Relaxed structures from a DFT study of CoCp(CO)2 adsorbed on bare CoSi2(111), ending in a Si-Co-Si trilayer

They can include metastable forms and reference structures, such as a clean host or a free molecule. Learned potentials proposed many of the starting structures, and made any amorphous part.

A slab (C7Co28H5O2Si54), relaxed in r2SCAN+rVV10 with the first 27 atoms held:
96
Lattice="11.2586 0 0 -5.6293 9.7502 0 0 0 29" pbc="T T F"
Si 0 0 5
Si 3.753 0 5
Si 7.506 0 5
Si -1.876 3.25 5
Si 1.876 3.25 5
Si 5.629 3.25 5
Si -3.753 6.5 5
Si 0 6.5 5
Si 3.753 6.5 5
Co 0 2.167 5.766
Co 3.753 2.167 5.766
Co 7.506 2.167 5.766
Co -1.876 5.417 5.766
Co 1.876 5.417 5.766
Co 5.629 5.417 5.766
Co -3.753 8.667 5.766
Co 0 8.667 5.766
Co 3.753 8.667 5.766
Si 1.876 1.083 6.532
Si 5.629 1.083 6.532
Si 9.382 1.083 6.532
Si 0 4.333 6.532
Si 3.753 4.333 6.532
Si 7.506 4.333 6.532
Si -1.876 7.583 6.532
Si 1.876 7.583 6.532
Si 5.629 7.583 6.532
Si 3.757 2.159 8.037
Si 7.502 2.164 8.032
Si -1.885 5.412 8.028
Si 1.871 5.419 8.037
Si 5.636 5.415 8.037
Si -3.715 8.648 8.047
Si -0.001 8.678 8.027
Si -0.003 2.189 8.053
Si 3.729 8.662 8.051
Co 1.884 1.073 8.815
Co 5.63 1.084 8.832
Co 9.379 1.085 8.827
Co 3.749 4.334 8.84
Co 7.504 4.328 8.828
Co 5.64 7.586 8.811
Co -0.003 4.366 8.9
Co -1.829 7.559 8.891
Co 1.846 7.573 8.901
Si 0.004 0 9.591
Si 7.503 0.007 9.625
Si 1.88 3.234 9.573
Si 5.633 3.244 9.624
Si 9.377 3.247 9.616
Si -3.747 6.497 9.605
Si 3.767 6.504 9.553
Si -1.872 9.746 9.626
Si 0.007 6.496 9.668
Si 1.89 1.077 11.103
Si 5.63 1.109 11.107
Si 9.373 1.09 11.111
Si 3.781 4.308 11.138
Si 7.481 4.309 11.099
Si 5.641 7.578 11.098
Si 0.002 4.403 11.219
Si -1.827 7.561 11.204
Si 1.806 7.552 11.225
Co 1.875 3.257 11.845
Co 3.74 6.493 11.816
Co 7.5 -0.001 11.914
Co 5.632 3.242 11.934
Co -1.873 3.256 11.904
Co -3.751 6.502 11.883
Co -5.616 9.743 11.882
Co -1.88 9.749 11.913
Si 0.001 2.141 12.477
Si 5.642 5.419 12.523
Co -0.049 6.535 12.52
Si 3.776 8.681 12.457
Si 3.744 2.161 12.567
Si 7.517 2.164 12.593
Si -2 5.356 12.565
Si 1.936 5.37 12.646
Si -3.756 8.665 12.554
Si -0.011 8.811 12.606
C -0.641 6.745 14.21
H 3.987 6.424 14.738
Co 1.157 5.891 14.785
H 2.306 8.528 14.786
C 0.386 4.365 15.016
O -1.433 7.101 15.006
C 3.103 6.513 15.348
O -0.088 3.382 15.365
C 2.217 7.63 15.378
C 2.596 5.538 16.236
C 1.199 7.369 16.334
H 3.02 4.562 16.418
H 0.363 8.011 16.557
C 1.41 6.077 16.853
H 0.783 5.568 17.57

A slab (C7Co28H5O2Si54), relaxed in r2SCAN+rVV10 with the first 27 atoms held:
96
Lattice="11.2586 0 0 -5.6293 9.7502 0 0 0 29" pbc="T T F"
Si 0 0 5
Si 3.753 0 5
Si 7.506 0 5
Si -1.876 3.25 5
Si 1.876 3.25 5
Si 5.629 3.25 5
Si -3.753 6.5 5
Si 0 6.5 5
Si 3.753 6.5 5
Co 0 2.167 5.766
Co 3.753 2.167 5.766
Co 7.506 2.167 5.766
Co -1.876 5.417 5.766
Co 1.876 5.417 5.766
Co 5.629 5.417 5.766
Co -3.753 8.667 5.766
Co 0 8.667 5.766
Co 3.753 8.667 5.766
Si 1.876 1.083 6.532
Si 5.629 1.083 6.532
Si 9.382 1.083 6.532
Si 0 4.333 6.532
Si 3.753 4.333 6.532
Si 7.506 4.333 6.532
Si -1.876 7.583 6.532
Si 1.876 7.583 6.532
Si 5.629 7.583 6.532
Si 0.015 2.171 8.037
Si 3.756 2.19 8.04
Si 7.503 2.179 8.036
Si -1.876 5.41 8.036
Si 1.883 5.408 8.039
Si 5.637 5.404 8.033
Si -3.771 8.643 8.046
Si 3.758 8.661 8.041
Si 0.011 8.653 8.051
Co 1.889 1.078 8.813
Co 5.625 1.091 8.819
Co 9.389 1.086 8.829
Co 0.007 4.33 8.843
Co 7.513 4.333 8.842
Co -1.88 7.574 8.83
Co 3.76 4.351 8.864
Co 1.905 7.565 8.892
Co 5.601 7.555 8.89
Si 7.506 0.01 9.541
Si 0.009 0.001 9.557
Si 1.886 3.246 9.607
Si -1.876 3.256 9.625
Si 5.633 3.253 9.633
Si -0.002 6.491 9.596
Si 7.51 6.491 9.637
Si -1.871 9.744 9.602
Si 3.754 6.479 9.704
Si 1.897 1.076 11.098
Si 5.636 1.097 11.103
Si 9.403 1.129 11.109
Si -0.008 4.306 11.133
Si 7.528 4.322 11.123
Si -1.878 7.565 11.117
Si 3.76 4.358 11.167
Si 1.913 7.528 11.208
Si 5.613 7.546 11.196
Co -5.608 9.739 11.822
Co 1.901 9.746 11.803
Co -1.87 3.245 11.94
Co 1.895 3.236 11.89
Co 5.627 3.245 11.93
Co -3.746 6.5 11.937
Co 0.002 6.482 11.876
Co -1.868 9.738 11.893
Co 3.753 6.492 12.26
Si 0.005 8.683 12.444
Si 0.02 2.149 12.539
Si 3.758 2.122 12.53
Si -3.733 8.672 12.539
Si 3.786 8.796 12.544
Si 7.497 2.155 12.551
Si -1.874 5.413 12.582
Si 5.729 5.37 12.586
Si 1.763 5.322 12.672
C 3.564 7.164 13.92
O 3.751 8.371 14.314
H 4.545 3.736 14.632
Co 2.617 5.848 14.846
C 1.24 6.863 15.077
H 2.019 3.073 15.267
C 3.914 4.251 15.34
O 0.372 7.511 15.451
C 2.58 3.895 15.685
H 5.216 5.935 16.008
C 4.274 5.412 16.08
C 2.117 4.836 16.633
C 3.166 5.788 16.874
H 1.131 4.862 17.071
H 3.106 6.646 17.525

A slab (C7Co28H5O2Si54), relaxed in r2SCAN+rVV10 with the first 27 atoms held:
96
Lattice="11.2586 0 0 -5.6293 9.7502 0 0 0 29" pbc="T T F"
Si 0 0 5
Si 3.753 0 5
Si 7.506 0 5
Si -1.876 3.25 5
Si 1.876 3.25 5
Si 5.629 3.25 5
Si -3.753 6.5 5
Si 0 6.5 5
Si 3.753 6.5 5
Co 0 2.167 5.766
Co 3.753 2.167 5.766
Co 7.506 2.167 5.766
Co -1.876 5.417 5.766
Co 1.876 5.417 5.766
Co 5.629 5.417 5.766
Co -3.753 8.667 5.766
Co 0 8.667 5.766
Co 3.753 8.667 5.766
Si 1.876 1.083 6.532
Si 5.629 1.083 6.532
Si 9.382 1.083 6.532
Si 0 4.333 6.532
Si 3.753 4.333 6.532
Si 7.506 4.333 6.532
Si -1.876 7.583 6.532
Si 1.876 7.583 6.532
Si 5.629 7.583 6.532
Si 0.011 2.195 8.046
Si 3.759 2.17 8.036
Si 7.509 2.152 8.037
Si -1.869 5.416 8.04
Si 1.891 5.417 8.032
Si 5.617 5.414 8.036
Si 0.011 8.666 8.039
Si 3.733 8.652 8.04
Si -3.736 8.665 8.051
Co 1.883 1.092 8.83
Co 5.636 1.08 8.843
Co 9.393 1.075 8.813
Co 3.757 4.328 8.842
Co 7.506 4.327 8.828
Co 5.62 7.584 8.818
Co 0.01 4.374 8.891
Co -1.845 7.569 8.893
Co 1.864 7.569 8.865
Si 7.497 6.496 9.54
Si 0.008 0 9.601
Si 3.759 0.006 9.596
Si 5.625 3.248 9.625
Si 9.385 3.242 9.557
Si 1.886 3.252 9.638
Si 3.753 6.496 9.633
Si 1.885 9.745 9.607
Si 0.019 6.511 9.706
Si 1.892 1.097 11.117
Si 5.65 1.106 11.133
Si 9.4 1.071 11.097
Si 3.774 4.322 11.123
Si 7.476 4.294 11.109
Si 5.621 7.573 11.103
Si 0.025 4.369 11.198
Si -1.809 7.581 11.209
Si 1.859 7.566 11.167
Co -1.855 3.239 11.821
Co -3.736 6.483 11.802
Co 0.015 0 11.892
Co 3.77 0.01 11.876
Co 1.88 3.247 11.937
Co 5.637 3.249 11.94
Co 3.756 6.506 11.929
Co 1.898 9.743 11.89
Co 0.007 6.507 12.266
Si -3.764 8.657 12.443
Si 0.005 2.149 12.539
Si 7.532 2.16 12.538
Si -1.972 5.325 12.545
Si 3.795 8.687 12.528
Si 3.757 2.168 12.582
Si 1.968 5.356 12.588
Si 5.636 5.431 12.55
Si 0.026 8.816 12.672
C -0.673 6.332 13.923
O -1.625 5.566 14.316
H 2.793 7.229 14.627
Co -0.006 7.812 14.846
C -1.574 8.498 15.075
C 2.029 7.507 15.337
H 2.077 9.737 15.276
O -2.568 8.926 15.449
C 1.656 8.834 15.689
H 1.245 5.525 15.995
C 1.215 6.601 16.073
C 0.611 8.746 16.638
C 0.326 7.359 16.871
H 0.086 9.579 17.081
H -0.442 6.968 17.52

A slab (C7Co28H5O2Si54), relaxed in r2SCAN+rVV10 with the first 27 atoms held:
96
Lattice="11.2586 0 0 -5.6293 9.7502 0 0 0 29" pbc="T T F"
Si 0 0 5
Si 3.753 0 5
Si 7.506 0 5
Si -1.876 3.25 5
Si 1.876 3.25 5
Si 5.629 3.25 5
Si -3.753 6.5 5
Si 0 6.5 5
Si 3.753 6.5 5
Co 0 2.167 5.766
Co 3.753 2.167 5.766
Co 7.506 2.167 5.766
Co -1.876 5.417 5.766
Co 1.876 5.417 5.766
Co 5.629 5.417 5.766
Co -3.753 8.667 5.766
Co 0 8.667 5.766
Co 3.753 8.667 5.766
Si 1.876 1.083 6.532
Si 5.629 1.083 6.532
Si 9.382 1.083 6.532
Si 0 4.333 6.532
Si 3.753 4.333 6.532
Si 7.506 4.333 6.532
Si -1.876 7.583 6.532
Si 1.876 7.583 6.532
Si 5.629 7.583 6.532
Si 0 2.191 8.04
Si 3.742 2.17 8.037
Si 7.512 2.179 8.036
Si -1.882 5.405 8.033
Si 1.873 5.408 8.039
Si 5.634 5.409 8.036
Si -3.731 8.644 8.046
Si -0.002 8.661 8.041
Si 3.746 8.653 8.052
Co 1.868 1.079 8.813
Co 5.628 1.086 8.828
Co 9.392 1.091 8.819
Co 3.751 4.33 8.844
Co 7.504 4.332 8.842
Co 5.64 7.573 8.83
Co -0.002 4.351 8.864
Co -1.843 7.555 8.889
Co 1.855 7.565 8.893
Si 7.51 0.01 9.541
Si 3.749 0.001 9.556
Si 1.873 3.245 9.605
Si -1.874 3.253 9.632
Si 5.635 3.255 9.625
Si 3.762 6.492 9.595
Si 7.508 6.489 9.637
Si 5.629 9.743 9.6
Si 0.005 6.479 9.703
Si 1.866 1.075 11.097
Si 5.62 1.129 11.11
Si 9.387 1.095 11.103
Si 3.771 4.305 11.134
Si 7.494 4.321 11.122
Si 5.641 7.564 11.117
Si 0.001 4.358 11.166
Si -1.851 7.545 11.196
Si 1.848 7.528 11.208
Co -1.89 9.737 11.821
Co 1.86 9.745 11.804
Co -1.868 3.244 11.93
Co 1.864 3.236 11.887
Co 5.631 3.244 11.94
Co -3.753 6.499 11.937
Co 3.758 6.482 11.875
Co 5.628 9.737 11.892
Co 0.005 6.49 12.258
Si 3.753 8.682 12.441
Si -0.001 2.121 12.528
Si 3.736 2.148 12.537
Si -3.768 8.672 12.538
Si -0.025 8.794 12.544
Si 7.518 2.153 12.55
Si -1.972 5.369 12.585
Si 5.629 5.411 12.581
Si 1.994 5.323 12.669
C 0.196 7.159 13.92
O 0.011 8.367 14.313
H -0.798 3.74 14.636
Co 1.143 5.842 14.845
C 2.52 6.858 15.076
H 1.729 3.062 15.245
C -0.158 4.248 15.341
O 3.387 7.505 15.449
C 1.176 3.883 15.673
H -1.446 5.936 16.03
C -0.507 5.407 16.09
C 1.652 4.816 16.623
C 0.61 5.772 16.878
H 2.642 4.835 17.053
H 0.679 6.626 17.534

A slab (C7Co28H5O2Si54), relaxed in rev-vdW-DF2 with the first 27 atoms held:
96
Lattice="11.3464 0 0 -5.6732 9.8263 0 0 0 29.2262" pbc="T T F"
Si 0 0 5.039
Si 3.782 0 5.039
Si 7.564 0 5.039
Si -1.891 3.275 5.039
Si 1.891 3.275 5.039
Si 5.673 3.275 5.039
Si -3.782 6.551 5.039
Si 0 6.551 5.039
Si 3.782 6.551 5.039
Co 0 2.184 5.811
Co 3.782 2.184 5.811
Co 7.565 2.184 5.811
Co -1.891 5.459 5.811
Co 1.891 5.459 5.811
Co 5.673 5.459 5.811
Co -3.782 8.735 5.811
Co 0 8.735 5.811
Co 3.782 8.735 5.811
Si 1.891 1.091 6.583
Si 5.673 1.091 6.583
Si 9.455 1.091 6.583
Si 0 4.367 6.583
Si 3.782 4.367 6.583
Si 7.564 4.367 6.583
Si -1.891 7.642 6.583
Si 1.891 7.642 6.583
Si 5.673 7.642 6.583
Si -0.002 2.205 8.116
Si 3.786 2.174 8.098
Si 7.562 2.18 8.094
Si -1.899 5.455 8.092
Si 1.888 5.461 8.1
Si 5.68 5.458 8.098
Si -3.743 8.715 8.11
Si -0.001 8.745 8.089
Si 3.758 8.728 8.114
Co 1.898 1.079 8.885
Co 5.674 1.092 8.904
Co 9.454 1.091 8.898
Co 3.78 4.366 8.908
Co 7.562 4.361 8.899
Co 5.685 7.646 8.88
Co -0.004 4.398 8.973
Co -1.844 7.619 8.968
Co 1.861 7.633 8.973
Si 3.797 6.554 9.642
Si 7.563 0.007 9.71
Si 1.895 3.259 9.659
Si 5.677 3.269 9.707
Si 9.451 3.271 9.7
Si -3.778 6.549 9.69
Si 0.008 6.547 9.748
Si -5.668 9.825 9.678
Si -1.887 9.823 9.712
Si 1.906 1.091 11.194
Si 5.675 1.118 11.197
Si 9.448 1.096 11.203
Si 3.815 4.34 11.221
Si 7.537 4.342 11.189
Si 5.68 7.633 11.187
Si 0.002 4.451 11.318
Si -1.833 7.616 11.305
Si 1.81 7.604 11.323
Co 1.89 3.291 11.948
Co 3.761 6.539 11.922
Co 3.778 0.001 12.015
Co -1.886 3.28 12.002
Co 5.678 3.266 12.037
Co -3.783 6.553 11.983
Co -5.657 9.818 11.985
Co 1.888 9.823 12.015
Si 0.005 2.156 12.61
Co -0.057 6.59 12.645
Si 3.81 8.742 12.591
Si 3.769 2.183 12.701
Si 7.578 2.18 12.722
Si -2.023 5.393 12.694
Si 5.678 5.465 12.66
Si -3.785 8.732 12.686
Si -0.01 8.886 12.74
Si 1.947 5.414 12.783
C -0.651 6.806 14.353
Co 1.129 5.935 14.931
H 3.993 6.336 14.916
H 2.398 8.527 14.871
O -1.462 7.179 15.135
C 0.345 4.406 15.152
O -0.138 3.414 15.495
C 3.099 6.486 15.514
C 2.26 7.646 15.494
C 2.534 5.564 16.431
C 1.213 7.463 16.445
H 0.4 8.156 16.637
H 2.914 4.57 16.656
C 1.357 6.176 17.012
H 0.694 5.716 17.741

A slab (C7Co28H5O2Si54), relaxed in vdW-DF2 with the first 27 atoms held:
96
Lattice="11.6053 0 0 -5.8027 10.0505 0 0 0 29.8932" pbc="T T F"
Si 0 0 5.154
Si 3.869 0 5.154
Si 7.737 0 5.154
Si -1.934 3.35 5.154
Si 1.934 3.35 5.154
Si 5.802 3.35 5.154
Si -3.869 6.7 5.154
Si 0 6.7 5.154
Si 3.869 6.7 5.154
Co 0 2.234 5.944
Co 3.869 2.234 5.944
Co 7.737 2.234 5.944
Co -1.934 5.584 5.944
Co 1.934 5.584 5.944
Co 5.802 5.584 5.944
Co -3.869 8.934 5.944
Co 0 8.934 5.944
Co 3.869 8.934 5.944
Si 1.934 1.116 6.733
Si 5.802 1.116 6.733
Si 9.671 1.116 6.733
Si 0 4.466 6.733
Si 3.869 4.466 6.733
Si 7.737 4.466 6.733
Si -1.934 7.817 6.733
Si 1.934 7.817 6.733
Si 5.802 7.817 6.733
Si 3.869 2.22 8.278
Si 7.736 2.229 8.275
Si -0.001 2.253 8.299
Si -1.946 5.578 8.275
Si 1.936 5.583 8.284
Si 5.811 5.588 8.279
Si -3.823 8.91 8.291
Si -0.001 8.947 8.273
Si 3.847 8.925 8.296
Co 1.94 1.097 9.086
Co 5.801 1.119 9.109
Co 9.671 1.115 9.1
Co 3.872 4.463 9.113
Co 7.731 4.462 9.105
Co 5.82 7.825 9.081
Co -0.004 4.49 9.191
Co -1.886 7.792 9.188
Co 1.911 7.811 9.191
Si 3.868 0.001 9.941
Si 7.737 0.015 9.933
Si 1.947 3.323 9.863
Si 5.808 3.343 9.941
Si 9.658 3.339 9.922
Si 0.013 6.694 9.936
Si 3.898 6.703 9.85
Si 7.734 6.7 9.921
Si -5.797 10.049 9.909
Si 1.948 1.125 11.458
Si 5.805 1.147 11.458
Si 9.659 1.122 11.465
Si 3.918 4.432 11.488
Si 7.704 4.441 11.451
Si 5.798 7.801 11.452
Si -0.006 4.588 11.616
Si -1.867 7.784 11.596
Si 1.821 7.768 11.621
Co 1.927 3.387 12.196
Co 3.826 6.683 12.177
Co 3.863 0.004 12.291
Co 5.812 3.337 12.315
Co -1.93 3.359 12.27
Co 7.731 6.703 12.263
Co -5.787 10.041 12.262
Co 1.926 10.046 12.285
Si -0.001 2.2 12.908
Si 3.896 8.947 12.896
Si 3.844 2.24 13.004
Si 7.756 2.227 13.036
Si -2.086 5.511 13.011
Si 5.795 5.595 12.971
Co -0.084 6.756 13.048
Si -3.88 8.938 12.995
Si 1.971 5.551 13.107
Si -0.012 9.105 13.055
C -0.633 6.969 14.792
H 2.652 8.595 15.338
Co 1.252 5.994 15.363
H 4.169 6.36 15.449
C 0.424 4.451 15.599
O -1.388 7.324 15.631
O -0.08 3.462 15.924
C 3.28 6.553 16.026
C 2.472 7.736 15.963
C 1.417 7.614 16.92
C 2.683 5.676 16.967
H 0.636 8.336 17.093
H 3.037 4.693 17.235
C 1.52 6.342 17.525
H 0.852 5.929 18.263
